Relaxed structures from a DFT study of an N vacancy near the interface of Si3N4 on the polar faces of GaN

They can include metastable forms and reference structures, such as a clean host or a free molecule. Learned potentials proposed many of the starting structures, and made any amorphous part.

A periodic cell (Ga75H21N145Si50, charge -1), relaxed in r2SCAN:
291
Lattice="11.4786 0 0 -0.4415 11.4701 0 -0.2932 -0.2245 23.9293" pbc="T T T"
H 7.253 10.235 0.033
N 10.157 1.199 0.433
N 0.026 6.595 0.543
N 9.149 4.373 0.658
N 1.69 0.398 0.822
N 6.975 1.937 0.782
N 3.832 2.696 0.838
N 0.773 3.526 0.809
N 6.119 4.967 0.77
N 10.541 9.589 0.815
N 4.294 11.063 0.783
N 3.038 5.772 0.881
N 5.274 8.055 0.922
N 2.161 8.814 0.867
N 8.325 7.339 0.955
N 7.416 10.37 1.019
Ga 8.722 2.466 1.245
Ga 0.405 1.645 1.347
Ga 9.235 10.935 1.329
Ga 6.526 0.244 1.45
Ga 5.687 3.152 1.415
Ga 10.931 4.816 1.365
Ga 4.732 6.244 1.447
Ga 1.747 6.993 1.433
Ga 10.161 7.792 1.423
Ga 0.845 10.156 1.404
Ga 3.366 0.881 1.46
Ga 2.578 4.074 1.471
Ga 7.84 5.546 1.466
Ga 3.914 9.309 1.51
Ga 7.011 8.582 1.599
N 10.923 4.696 3.231
N 0.355 1.691 3.317
N 8.772 2.451 3.251
N 9.225 10.899 3.301
N 6.529 0.168 3.401
N 3.474 0.938 3.407
N 5.651 3.25 3.371
N 2.563 3.995 3.409
N 7.862 5.54 3.383
N 4.784 6.304 3.415
N 1.618 7.045 3.418
N 10.152 7.779 3.378
N 3.905 9.338 3.425
N 0.823 10.103 3.368
N 7.021 8.581 3.499
Ga 1.684 0.428 3.998
Ga 10.089 1.208 3.986
Ga 6.998 1.972 3.965
Ga 3.894 2.732 4.033
Ga 0.793 3.463 3.968
Ga 9.181 4.221 3.951
Ga 6.091 5.027 4.034
Ga 2.978 5.808 4.039
Ga 2.107 8.827 4.048
Ga 10.547 9.608 4.001
Ga 7.462 10.408 4.021
Ga 8.396 7.311 4.071
Ga 5.235 8.069 4.082
Ga 4.337 11.139 4.064
Ga -0.11 6.375 4.174
N 10.089 1.238 5.948
N 6.998 1.993 5.933
N 0.819 3.481 5.923
N 9.164 4.253 5.898
N 10.553 9.725 5.943
N 1.705 0.492 5.965
N 3.902 2.786 5.981
N 6.096 5.074 5.975
N 2.908 5.892 5.999
N 8.491 7.359 6.008
N 5.269 8.107 6.014
N 2.182 8.955 5.979
N 7.464 10.421 5.97
N 4.357 11.189 6.006
Ga 10.992 4.892 6.321
Ga 6.57 0.219 6.603
Ga 3.457 1.001 6.62
Ga 0.375 1.746 6.618
Ga 8.761 2.501 6.578
Ga 5.678 3.272 6.59
Ga 2.549 4.07 6.591
Ga 7.904 5.582 6.556
Ga 4.728 6.332 6.611
Ga 7.079 8.613 6.588
Ga 3.932 9.395 6.622
Ga 0.836 10.197 6.628
Ga 9.223 10.931 6.614
Ga 1.502 7.253 6.677
Ga 10.393 7.916 6.682
N 11.009 4.873 8.405
N 8.771 2.529 8.533
N 5.676 3.263 8.545
N 7.889 5.597 8.498
N 7.008 8.652 8.532
N 6.564 0.221 8.568
N 3.459 1 8.58
N 0.394 1.764 8.595
N 2.588 4.052 8.554
N 4.799 6.314 8.558
N 1.755 7.137 8.621
N 10.108 7.966 8.64
N 3.912 9.392 8.566
N 0.833 10.193 8.613
N 9.225 10.944 8.579
Ga 9.247 4.347 9.067
Ga 6.145 5.045 9.146
Ga -0.04 6.643 9.137
Ga 8.348 7.384 9.126
Ga 5.247 8.108 9.143
Ga 10.093 1.261 9.19
Ga 7.007 2.01 9.182
Ga 3.902 2.786 9.208
Ga 0.82 3.579 9.176
Ga 3.027 5.831 9.205
Ga 7.459 10.419 9.189
Ga 4.333 11.175 9.175
Ga 1.718 0.487 9.286
Ga 2.154 8.907 9.25
Ga 10.56 9.727 9.311
N 9.222 4.365 11.015
N 8.349 7.398 11.049
N 10.074 1.266 11.134
N 6.156 5.008 11.104
N -0.05 6.655 11.069
N 5.254 8.071 11.086
N 4.289 11.122 11.115
N 7.005 1.984 11.155
N 3.907 2.786 11.171
N 0.832 3.563 11.202
N 3.021 5.823 11.158
N 2.159 8.87 11.208
N 7.444 10.413 11.161
N 1.736 0.465 11.284
N 10.569 9.778 11.35
Ga 10.971 4.892 11.645
Ga 6.494 0.176 11.708
Ga 8.788 2.595 11.676
Ga 7.89 5.639 11.698
Ga 4.811 6.271 11.704
Ga 10.101 7.922 11.727
Ga 7.007 8.607 11.709
Ga 0.36 1.754 11.834
Ga 5.682 3.245 11.768
Ga 1.686 7.075 11.811
Ga 3.947 9.309 11.761
Ga 3.513 0.997 11.852
Ga 2.604 4.077 11.91
Ga 9.137 11.027 11.873
Ga 0.94 10.137 12.026
H 0.216 1.58 13.375
N 6.103 -0.027 13.536
H 3.865 1.165 13.456
N 8.947 2.961 13.539
N 10.797 5.206 13.585
N 8.087 5.782 13.624
N 5.014 6.106 13.604
N 10.002 7.828 13.632
N 6.986 8.289 13.601
N 1.406 7.134 13.743
N 2.947 4.273 13.796
N 4.064 8.685 13.755
N 9.022 0.003 13.934
N 5.579 3.146 13.855
H -0.011 4.541 13.999
N 1.579 9.824 13.974
H 6.548 3.388 14.092
Si 9.152 4.579 14.074
Si 8.405 7.424 14.144
H 4.271 9.621 14.14
Si 5.498 7.612 14.196
Si 4.555 4.649 14.347
Si -0.214 6.842 14.262
H 0.439 2.664 14.441
Si 5.557 1.314 14.535
Si 2.388 8.339 14.484
H 9.319 10.975 14.48
Si 6.953 11.177 14.616
Si 8.819 1.722 14.698
N 0.547 3.396 15.152
N 7.234 1.377 15.257
Si 2.171 3.899 15.261
Si 0.89 10.593 15.262
N 1.508 0.801 15.505
N 9.199 4.328 15.742
N 10.664 10.634 15.682
N 3.361 2.725 15.841
N 4.643 0.438 15.894
N 10.083 1.832 15.902
N 5.693 7.642 15.91
N 8.469 7.855 15.856
N 6.587 10.171 15.925
N -0.387 6.784 16.015
N 4.705 4.82 16.083
Si 10.606 3.454 16.166
N 2.801 8.035 16.175
Si -0.117 0.799 16.278
Si 3.013 1.164 16.274
H 9.043 5.117 16.355
N 1.95 5.245 16.398
Si 7.038 8.584 16.439
Si 9.804 7.577 16.897
Si 4.374 7.917 16.904
N 1.285 10.025 16.906
Si 5.265 10.855 16.913
H 6.409 2.037 17.048
Si 4.534 3.326 16.971
Si 3.446 5.38 17.2
Si 0.496 5.742 17.151
Si -0.369 10.193 17.304
N 4.246 9.567 17.534
N 11.065 4.198 17.609
Si 2.508 9.157 17.604
N 5.689 2.341 17.709
H 6.807 6.037 17.832
N 2.593 1.336 17.924
N 10.302 8.906 17.944
N -0.154 0.312 18.003
N 9.393 6.426 18.087
N 4.063 6.683 18.1
N 6.852 0.108 18.172
N 3.495 3.985 18.192
N 7.084 8.757 18.153
H 2.054 0.592 18.34
N 0.6 6.733 18.59
H 8.728 2.125 18.658
Si 7.922 5.98 18.79
Si 2.669 2.715 18.931
Si 7.367 10.348 18.882
Si 10.052 3.872 19.046
Si 5.908 1.261 19.147
N 9.632 2.192 19.12
N 8.345 4.413 19.327
N 2.105 8.831 19.337
Si 10.355 0.673 19.42
Si 10.561 6.497 19.374
N 8.975 10.658 19.504
Si 10.106 9.281 19.648
Si 6.499 8.111 19.718
Si 4.272 6.261 19.823
Si 1.6 7.25 19.944
N 4.975 -0.08 19.95
N 1.289 3.009 19.951
N 3.805 2.283 20.121
N 10.92 4.96 20.071
N 5.418 4.886 20.161
N 7.494 6.845 20.245
N 2.561 5.842 20.268
N 9.893 7.755 20.32
N 4.891 7.908 20.271
N 6.636 9.739 20.319
N 6.393 2.461 20.361
Si 7.103 4.028 20.429
N 2.141 0.298 20.498
Si 1.116 4.634 20.606
N -0.031 9.871 20.598
Si 1.715 10.044 20.584
Si 3.773 0.722 20.797
Si 4.888 3.352 20.756
Si 4.776 9.721 20.805
Si 1.128 1.577 21.042
N 10.986 0.916 21.129
H -0.389 10.687 21.113
Si 8.689 7.353 21.475
H 0.159 8.211 21.526
N 0.7 7.347 21.563
N 3.133 9.858 21.675
Si 7.253 10.078 21.922
N 8.355 0.269 22.141
N 7.349 4.291 22.162
N 0.769 4.807 22.313
N 8.198 8.729 22.321
N 4.509 3.619 22.413
N 9.541 6.004 22.358
N 5.523 10.128 22.405
H 7.559 0.805 22.508
N 4.076 0.917 22.473
Si 9.799 1.236 22.503
N 1.68 2.278 22.517
N 10.116 3.011 22.509
H 5.481 6.102 22.565
Si -0.165 6.216 22.658
Si 8.954 4.373 22.826
Si 3.425 2.383 23.049
Si 0.383 3.324 23.028
Si 5.776 4.707 22.952
Si 4.043 10.804 22.966
H 10.17 9.323 23.725
H 5.028 7.879 23.831
H 1.919 8.557 23.774
H 8 7.286 23.875

A periodic cell (Ga75H21N145Si50, charge -1), relaxed in r2SCAN:
291
Lattice="11.4786 0 0 -0.4415 11.4701 0 -0.2932 -0.2245 23.9293" pbc="T T T"
H 7.18 10.344 0.014
N 10.144 1.259 0.444
N 0.007 6.656 0.53
N 9.179 4.429 0.697
N 10.521 9.688 0.718
N 1.668 0.451 0.841
N 6.985 1.982 0.809
N 3.825 2.726 0.848
N 6.105 4.99 0.772
N 4.284 11.095 0.791
N 0.739 3.592 0.852
N 3.013 5.801 0.894
N 8.233 7.359 0.863
N 5.218 8.091 0.893
N 2.131 8.858 0.855
N 7.388 10.423 0.998
Ga 10.067 7.889 1.239
Ga 8.728 2.53 1.276
Ga 9.204 10.998 1.299
Ga 0.388 1.698 1.374
Ga 5.678 3.183 1.427
Ga 4.718 6.273 1.43
Ga 1.727 7.039 1.427
Ga 0.816 10.199 1.389
Ga 6.509 0.293 1.468
Ga 3.353 0.911 1.468
Ga 2.566 4.098 1.485
Ga 10.942 4.923 1.464
Ga 7.825 5.573 1.466
Ga 6.959 8.631 1.538
Ga 3.875 9.345 1.517
N 9.992 7.949 3.156
N 0.346 1.762 3.343
N 8.792 2.549 3.29
N 9.184 10.987 3.272
N 6.507 0.217 3.414
N 3.46 0.95 3.412
N 5.645 3.269 3.379
N 2.565 3.999 3.416
N 10.972 4.907 3.387
N 7.863 5.561 3.378
N 4.789 6.319 3.392
N 1.608 7.072 3.409
N 6.947 8.639 3.438
N 3.86 9.36 3.434
N 0.797 10.129 3.357
Ga 10.49 9.683 3.929
Ga 1.666 0.451 3.999
Ga 10.08 1.264 3.997
Ga 7.014 2.016 3.976
Ga 3.895 2.733 4.041
Ga 0.792 3.537 4.022
Ga 9.236 4.315 4.026
Ga 6.094 5.041 4.03
Ga 2.989 5.808 4.008
Ga 8.31 7.368 3.974
Ga 7.435 10.442 3.995
Ga -0.227 6.769 4.14
Ga 5.196 8.087 4.064
Ga 2.067 8.831 4.065
Ga 4.319 11.15 4.07
N 7.049 1.994 5.943
N 8.29 7.358 5.916
N 10.504 9.698 5.893
N 7.443 10.418 5.946
N 1.702 0.405 5.967
N 10.099 1.232 5.959
N 3.943 2.697 5.988
N 0.871 3.43 5.961
N 9.35 4.342 5.976
N 6.162 5.016 5.968
N 3.096 5.74 5.953
N 5.213 8.084 5.996
N 2.06 8.73 6.012
N 4.332 11.113 6.012
Ga 10.168 7.811 6.314
Ga 6.558 0.205 6.593
Ga 3.451 0.931 6.628
Ga 0.396 1.691 6.627
Ga 8.821 2.542 6.59
Ga 5.704 3.235 6.597
Ga 2.62 3.976 6.606
Ga 7.941 5.559 6.552
Ga 4.819 6.28 6.602
Ga 6.993 8.63 6.567
Ga 3.84 9.305 6.617
Ga 0.796 10.089 6.607
Ga 9.203 10.917 6.598
Ga -0.231 4.894 6.669
Ga 1.61 6.82 6.661
N 10.161 7.848 8.404
N 8.779 2.479 8.545
N 7.907 5.547 8.496
N 7.014 8.613 8.513
N 6.559 0.182 8.558
N 3.459 0.945 8.587
N 0.41 1.696 8.607
N 5.689 3.222 8.552
N 2.604 3.989 8.575
N 11.02 4.737 8.631
N 4.816 6.267 8.554
N 1.764 7.064 8.607
N 3.907 9.337 8.558
N 0.835 10.122 8.587
N 9.225 10.889 8.563
Ga 9.228 4.281 9.13
Ga -0.03 6.575 9.129
Ga 8.389 7.344 9.057
Ga 5.254 8.063 9.135
Ga 10.106 1.206 9.192
Ga 7.015 1.963 9.184
Ga 3.922 2.726 9.222
Ga 6.16 5.005 9.152
Ga 3.046 5.77 9.219
Ga 2.152 8.835 9.224
Ga 10.558 9.622 9.209
Ga 7.455 10.381 9.175
Ga 4.333 11.119 9.169
Ga 1.719 0.411 9.283
Ga 0.864 3.475 9.268
N 8.374 7.37 10.997
N 10.081 1.228 11.137
N 9.208 4.325 11.063
N 6.163 4.974 11.109
N -0.048 6.628 11.062
N 5.263 8.031 11.077
N 7.442 10.38 11.149
N 4.295 11.078 11.113
N 7.011 1.944 11.159
N 3.918 2.739 11.183
N 3.029 5.779 11.166
N 2.164 8.822 11.191
N 1.736 0.412 11.277
N 0.851 3.502 11.27
N 10.57 9.72 11.284
Ga 10.977 4.854 11.638
Ga 6.493 0.139 11.713
Ga 8.79 2.55 11.698
Ga 7.895 5.62 11.698
Ga 4.819 6.236 11.707
Ga 10.108 7.886 11.722
Ga 7.022 8.568 11.682
Ga 3.949 9.267 11.746
Ga 5.691 3.208 11.773
Ga 1.691 7.036 11.809
Ga 9.148 10.977 11.834
Ga 3.511 0.947 11.862
Ga 0.366 1.69 11.867
Ga 2.623 4.033 11.937
Ga 0.937 10.086 11.996
H 0.206 1.491 13.403
N 6.111 -0.026 13.546
H 3.812 1.116 13.454
N 8.957 2.941 13.553
N 10.805 5.194 13.582
N 8.098 5.774 13.622
N 5.031 6.09 13.608
N 10.008 7.819 13.627
N 6.996 8.273 13.583
N 1.413 7.116 13.741
N 4.07 8.668 13.746
N 2.964 4.265 13.811
N 9.03 -0.014 13.936
N 5.59 3.127 13.869
H -0.001 4.531 13.997
N 1.574 9.804 13.965
H 6.561 3.371 14.096
Si 9.162 4.566 14.071
Si 8.412 7.415 14.143
H 4.276 9.608 14.121
Si 5.509 7.602 14.191
Si -0.208 6.83 14.259
Si 4.57 4.639 14.36
H 0.453 2.651 14.453
Si 2.392 8.327 14.479
H 9.33 10.957 14.477
Si 5.591 1.311 14.56
Si 6.967 11.164 14.617
Si 8.838 1.702 14.709
N 0.558 3.388 15.157
N 7.255 1.363 15.273
Si 2.182 3.895 15.272
Si 0.901 10.588 15.255
N 1.527 0.795 15.511
N 9.209 4.325 15.742
N 10.676 10.636 15.683
N 4.658 0.444 15.906
N 10.098 1.828 15.914
N 3.371 2.727 15.857
N 5.702 7.642 15.906
N 8.476 7.854 15.854
N 6.596 10.166 15.931
N -0.381 6.783 16.014
N 4.717 4.822 16.094
Si 10.615 3.453 16.171
N 2.811 8.034 16.173
Si -0.099 0.798 16.283
Si 3.025 1.165 16.286
H 9.053 5.117 16.35
N 1.958 5.246 16.402
Si 7.045 8.581 16.444
Si 9.811 7.579 16.896
Si 4.382 7.919 16.901
N 1.295 10.021 16.902
Si 5.276 10.856 16.919
Si 4.541 3.332 16.985
H 6.42 2.045 17.064
Si 3.454 5.385 17.206
Si 0.505 5.746 17.153
Si -0.357 10.192 17.303
N 4.255 9.567 17.535
N 11.074 4.203 17.613
Si 2.517 9.158 17.605
N 5.698 2.351 17.723
H 6.816 6.038 17.837
N 2.595 1.342 17.935
N 10.305 8.911 17.941
N -0.142 0.31 18.008
N 9.4 6.429 18.088
N 4.071 6.69 18.104
N 6.854 0.115 18.177
N 3.499 3.993 18.203
N 7.09 8.761 18.157
H 2.048 0.603 18.349
H 8.748 2.133 18.643
N 0.61 6.743 18.588
Si 7.929 5.986 18.797
Si 2.672 2.724 18.942
Si 7.372 10.356 18.884
N 9.644 2.2 19.119
Si 10.062 3.882 19.053
Si 5.913 1.271 19.158
N 8.355 4.422 19.343
N 2.11 8.846 19.341
Si 10.364 0.682 19.425
Si 10.571 6.507 19.373
N 8.979 10.668 19.505
Si 10.11 9.292 19.644
Si 6.502 8.123 19.725
Si 4.279 6.272 19.83
Si 1.607 7.264 19.946
N 4.974 -0.067 19.957
N 1.299 3.023 19.97
N 3.814 2.295 20.126
N 10.931 4.972 20.075
N 5.428 4.897 20.171
N 7.499 6.857 20.247
N 2.568 5.857 20.275
N 9.902 7.766 20.315
N 4.895 7.92 20.278
N 6.635 9.754 20.32
N 6.4 2.472 20.376
Si 7.115 4.037 20.449
N 2.138 0.32 20.52
Si 1.124 4.649 20.62
N -0.03 9.89 20.597
Si 1.717 10.063 20.589
Si 3.773 0.738 20.807
Si 4.894 3.365 20.764
Si 4.779 9.738 20.811
N 10.983 0.939 21.142
Si 1.124 1.599 21.068
H -0.39 10.704 21.113
Si 8.698 7.371 21.469
H 0.166 8.232 21.52
N 0.706 7.368 21.56
N 3.136 9.877 21.681
Si 7.26 10.098 21.92
N 8.358 0.291 22.149
N 7.357 4.307 22.186
N 0.772 4.832 22.325
N 8.208 8.752 22.304
N 4.508 3.638 22.418
N 9.546 6.028 22.355
N 5.526 10.152 22.408
H 7.56 0.822 22.519
N 4.072 0.941 22.483
Si 9.794 1.273 22.513
N 1.664 2.308 22.55
N 10.113 3.046 22.521
H 5.483 6.12 22.564
Si -0.162 6.242 22.656
Si 8.964 4.406 22.852
Si 5.775 4.725 22.956
Si 4.044 10.828 22.974
Si 3.418 2.408 23.06
Si 0.369 3.364 23.061
H 10.192 9.503 23.626
H 7.828 7.255 23.785
H 4.944 7.917 23.803
H 1.897 8.599 23.763

A periodic cell (Ga75H21N145Si50, net moment 1 μB), relaxed in r2SCAN:
291
Lattice="11.4786 0 0 -0.4415 11.4701 0 -0.2932 -0.2245 23.9293" pbc="T T T"
H 7.245 10.266 0.029
N 10.158 1.214 0.44
N 0.028 6.61 0.548
N 9.166 4.388 0.675
N 1.687 0.415 0.833
N 6.983 1.951 0.792
N 3.834 2.706 0.839
N 0.766 3.546 0.825
N 6.123 4.975 0.768
N 10.539 9.608 0.805
N 4.297 11.076 0.783
N 3.044 5.776 0.888
N 8.318 7.347 0.948
N 5.27 8.066 0.91
N 2.162 8.832 0.855
N 7.416 10.386 1.017
Ga 8.73 2.48 1.243
Ga 0.402 1.661 1.349
Ga 9.233 10.953 1.319
Ga 6.526 0.258 1.446
Ga 5.688 3.162 1.408
Ga 10.94 4.846 1.39
Ga 4.743 6.254 1.43
Ga 1.759 7.01 1.402
Ga 10.151 7.811 1.389
Ga 0.842 10.17 1.392
Ga 3.37 0.891 1.455
Ga 2.579 4.076 1.467
Ga 7.841 5.552 1.461
Ga 3.916 9.324 1.499
Ga 7.005 8.598 1.579
N 0.355 1.715 3.326
N 8.784 2.476 3.26
N 10.944 4.761 3.29
N 9.223 10.915 3.299
N 6.53 0.18 3.401
N 3.474 0.942 3.405
N 5.652 3.255 3.369
N 2.567 3.997 3.41
N 7.867 5.544 3.383
N 4.797 6.311 3.402
N 1.645 7.063 3.403
N 10.134 7.805 3.359
N 3.905 9.348 3.419
N 0.819 10.114 3.364
N 7.013 8.595 3.484
Ga 1.684 0.44 3.989
Ga 10.09 1.22 3.985
Ga 7.005 1.982 3.958
Ga 3.899 2.731 4.028
Ga 0.801 3.481 3.977
Ga 9.19 4.24 3.961
Ga 6.094 5.027 4.025
Ga 3.002 5.804 4.007
Ga 8.371 7.32 4.042
Ga 2.113 8.848 4.031
Ga 10.541 9.629 3.984
Ga 7.459 10.418 4.011
Ga -0.084 6.479 4.108
Ga 5.232 8.076 4.069
Ga 4.34 11.148 4.058
N 7.005 1.993 5.93
N 0.814 3.505 5.934
N 9.191 4.271 5.912
N 10.546 9.681 5.937
N 1.695 0.479 5.961
N 10.093 1.229 5.95
N 3.902 2.767 5.978
N 6.102 5.056 5.967
N 2.951 5.854 5.974
N 8.434 7.35 5.984
N 5.252 8.101 6.002
N 2.15 8.915 5.973
N 7.461 10.417 5.963
N 4.349 11.174 6.001
Ga 10.984 4.839 6.457
Ga 6.565 0.215 6.601
Ga 3.452 0.985 6.621
Ga 0.376 1.74 6.622
Ga 8.763 2.494 6.582
Ga 5.676 3.258 6.592
Ga 2.566 4.046 6.598
Ga 7.888 5.568 6.562
Ga 4.755 6.319 6.608
Ga 1.62 7.171 6.638
Ga 10.24 7.9 6.643
Ga 7.044 8.623 6.585
Ga 3.918 9.384 6.619
Ga 0.823 10.18 6.628
Ga 9.218 10.921 6.614
N 8.766 2.514 8.533
N 5.672 3.251 8.543
N 11.001 4.842 8.454
N 7.882 5.582 8.497
N 7.003 8.64 8.525
N 6.556 0.208 8.562
N 3.452 0.984 8.577
N 0.39 1.75 8.593
N 2.583 4.036 8.554
N 4.792 6.302 8.551
N 1.731 7.113 8.574
N 10.111 7.933 8.591
N 3.901 9.374 8.557
N 0.824 10.173 8.601
N 9.221 10.926 8.574
Ga 9.224 4.325 9.096
Ga -0.048 6.623 9.145
Ga 8.338 7.368 9.126
Ga 5.24 8.096 9.145
Ga 10.09 1.245 9.195
Ga 7 1.995 9.187
Ga 3.901 2.767 9.215
Ga 0.829 3.548 9.208
Ga 6.134 5.03 9.155
Ga 3.022 5.813 9.205
Ga 2.144 8.889 9.24
Ga 7.451 10.41 9.192
Ga 4.326 11.159 9.178
Ga 1.714 0.468 9.287
Ga 10.555 9.708 9.303
N 9.213 4.354 11.028
N 8.349 7.388 11.041
N 10.069 1.255 11.134
N 6.15 4.996 11.106
N 3.013 5.814 11.15
N -0.054 6.645 11.064
N 5.251 8.059 11.081
N 4.283 11.108 11.113
N 7 1.974 11.154
N 3.901 2.772 11.17
N 0.83 3.548 11.214
N 2.153 8.85 11.192
N 7.437 10.405 11.159
N 1.725 0.446 11.27
N 10.562 9.76 11.332
Ga 6.484 0.167 11.714
Ga 8.782 2.581 11.687
Ga 10.966 4.88 11.654
Ga 7.882 5.631 11.708
Ga 4.805 6.262 11.707
Ga 10.097 7.91 11.734
Ga 7.004 8.598 11.708
Ga 0.357 1.733 11.842
Ga 5.674 3.23 11.774
Ga 1.682 7.063 11.818
Ga 3.941 9.297 11.759
Ga 3.499 0.98 11.864
Ga 2.605 4.065 11.918
Ga 9.132 11.015 11.875
Ga 0.936 10.121 12.021
H 3.788 1.134 13.447
H 0.221 1.553 13.382
N 6.105 -0.01 13.544
N 8.947 2.956 13.543
N 10.797 5.202 13.586
N 8.086 5.778 13.627
N 5.015 6.103 13.603
N 10.001 7.823 13.632
N 6.986 8.284 13.596
N 1.405 7.129 13.742
N 4.063 8.683 13.748
N 2.949 4.274 13.797
N 9.027 -0.005 13.931
N 5.58 3.137 13.862
H -0.012 4.536 14.005
N 1.573 9.818 13.965
H 6.551 3.384 14.088
Si 9.152 4.575 14.079
Si 8.404 7.421 14.148
H 4.268 9.619 14.134
Si 5.498 7.61 14.197
Si -0.215 6.838 14.266
H 0.446 2.66 14.449
Si 4.556 4.648 14.354
Si 2.387 8.336 14.484
H 9.325 10.969 14.481
Si 5.591 1.323 14.567
Si 6.96 11.172 14.617
Si 8.832 1.717 14.704
N 0.55 3.398 15.152
N 7.253 1.373 15.272
Si 2.174 3.901 15.265
Si 0.893 10.594 15.257
N 1.515 0.802 15.504
N 9.202 4.325 15.746
N 10.667 10.637 15.679
N 3.366 2.731 15.845
N 4.653 0.448 15.9
N 10.093 1.833 15.905
N 5.694 7.643 15.908
N 8.47 7.854 15.857
N 6.59 10.169 15.926
N -0.386 6.784 16.016
N 4.709 4.825 16.086
Si 10.612 3.455 16.172
N 2.804 8.036 16.172
Si -0.108 0.799 16.28
Si 3.018 1.169 16.276
H 9.041 5.113 16.359
N 1.953 5.248 16.398
Si 7.039 8.583 16.443
Si 9.806 7.578 16.9
Si 4.376 7.92 16.903
N 1.288 10.024 16.899
Si 5.27 10.857 16.917
Si 4.538 3.332 16.978
H 6.421 2.049 17.062
Si 3.448 5.384 17.203
Si 0.5 5.745 17.154
Si -0.366 10.192 17.301
N 4.248 9.57 17.532
N 11.071 4.201 17.613
Si 2.51 9.16 17.604
N 5.694 2.35 17.718
H 6.809 6.038 17.838
N 2.594 1.341 17.925
N 10.303 8.908 17.943
N -0.148 0.311 18.003
N 9.396 6.427 18.089
N 4.065 6.688 18.102
N 6.855 0.111 18.174
N 3.496 3.991 18.196
N 7.086 8.758 18.155
H 2.055 0.597 18.341
N 0.603 6.737 18.592
H 8.737 2.129 18.656
Si 7.925 5.982 18.795
Si 2.671 2.72 18.934
Si 7.371 10.351 18.884
N 9.639 2.195 19.121
Si 10.058 3.876 19.051
Si 5.913 1.264 19.151
N 8.351 4.416 19.334
N 2.107 8.838 19.338
Si 10.359 0.675 19.419
Si 10.564 6.501 19.375
N 8.978 10.661 19.506
Si 10.11 9.286 19.647
Si 6.502 8.115 19.721
Si 4.275 6.266 19.826
Si 1.604 7.257 19.945
N 4.978 -0.076 19.954
N 1.294 3.016 19.96
N 3.808 2.289 20.124
N 10.925 4.965 20.077
N 5.424 4.891 20.168
N 7.497 6.85 20.25
N 2.564 5.849 20.273
N 9.897 7.76 20.322
N 4.894 7.913 20.274
N 6.64 9.743 20.321
N 6.397 2.464 20.369
Si 7.11 4.029 20.434
N 2.143 0.306 20.505
Si 1.122 4.641 20.611
N -0.028 9.877 20.601
Si 1.717 10.051 20.585
Si 3.775 0.728 20.798
Si 4.892 3.357 20.757
Si 4.78 9.725 20.806
Si 1.13 1.585 21.049
N 10.988 0.924 21.133
H -0.388 10.691 21.117
Si 8.692 7.361 21.475
H 0.163 8.221 21.527
N 0.703 7.356 21.567
N 3.136 9.864 21.679
Si 7.258 10.083 21.922
N 8.36 0.275 22.145
N 7.356 4.294 22.172
N 0.773 4.817 22.321
N 8.203 8.735 22.328
N 4.512 3.627 22.416
N 9.544 6.014 22.366
N 5.528 10.134 22.408
H 7.559 0.815 22.494
N 4.077 0.926 22.475
Si 9.801 1.245 22.497
N 1.677 2.287 22.531
N 10.118 3.021 22.518
H 5.488 6.113 22.567
Si -0.164 6.225 22.652
Si 8.962 4.383 22.833
Si 5.781 4.715 22.946
Si 3.426 2.393 23.047
Si 0.382 3.336 23.036
Si 4.047 10.813 22.962
H 10.167 9.35 23.713
H 5.021 7.894 23.819
H 1.922 8.585 23.762
H 7.987 7.289 23.867
